Computed properties of Ta4Pt (Fmmm)

This crystal was derived from Ta4Pd (Fmmm; itself a constructed crystal) by replacing Pd by Pt.

Our DFT code relaxed the cell in r2SCAN, with our DFT code's soft PAW datasets, plane waves to 500 eV, Gaussian smearing of 0.1 eV. A copy was also relaxed with the hybrid HSE06 (our DFT code), PBEsol (our DFT code) and the machine-learned potential PET-OMAD-S.

Computing times, on virtual CPUs of a shared AMD EPYC server
Method | k-points | One run
r2SCAN (our DFT code) | 13×13×13 | 2.5 min on 1 CPU
r2SCAN (VASP) | 13×13×13 | not given
PBEsol (our DFT code) | 13×13×13 | 94 s on 1 CPU
r2SCAN+rVV10 (VASP) | 13×13×13 | not given
MS-PBEl (VASP) | 13×13×13 | not given
HSE06 (our DFT code) | 11×11×11 | 40 s on 12 CPUs
HISS (our DFT code) | 11×11×11 | 32 s on 12 CPUs
PET-OMAD-S | n/a | under 1 s on 1 CPU
One run is the wall time to compute the 5-atom cell from scratch, at fixed geometry with those k-points, plus any analysis of its bands, orbitals and charges, which differs between methods.

HSE06 tends to make a metal's bands too wide and its moments too large, so a GGA is often nearer to measurement. The density of states is a broadened average over interpolated bands, and can be 20% or more from the value at the Fermi level itself.

The crystal is orthorhombic (Fmmm). Its primitive cell in JSON:
{"lattice_angstrom": [[1.7734, 2.2117, 0.0], [-1.7734, 2.2117, 0.0], [1.7734, 0.0, 11.0942]], "species": ["Pt", "Ta", "Ta", "Ta", "Ta"], "fractional": [[0.0, 0.0, 0.0], [0.8034, 0.1966, 0.3932], [0.1966, 0.8034, 0.6068], [0.5945, 0.4055, 0.811], [0.4055, 0.5945, 0.189]]}

Property | Method and value
Formation energy (eV/atom) | r2SCAN gives −0.240, HSE06 gives −0.284, PBEsol gives −0.223, PET-OMAD-S gives −0.220
Volume per atom (Å³) | r2SCAN gives 17.41, HSE06 gives 17.46, PBEsol gives 17.07, PET-OMAD-S gives 17.05
Bulk modulus (GPa) | PBEsol gives 225, PET-OMAD-S gives 204
Density of states at E_F (states/eV per atom) | r2SCAN gives 1.01, HSE06 gives 0.79, PBEsol gives 1.06
Shear modulus (GPa) | PBEsol gives 52, PET-OMAD-S gives 59
Debye temperature from elasticity (K) | PBEsol gives 223, PET-OMAD-S gives 237

It has no band gap in r2SCAN, and the states at the Fermi level are mainly Ta d. It has none in HSE06 or HISS either.

At 0 K, r2SCAN finds no imaginary vibration at the zone centre.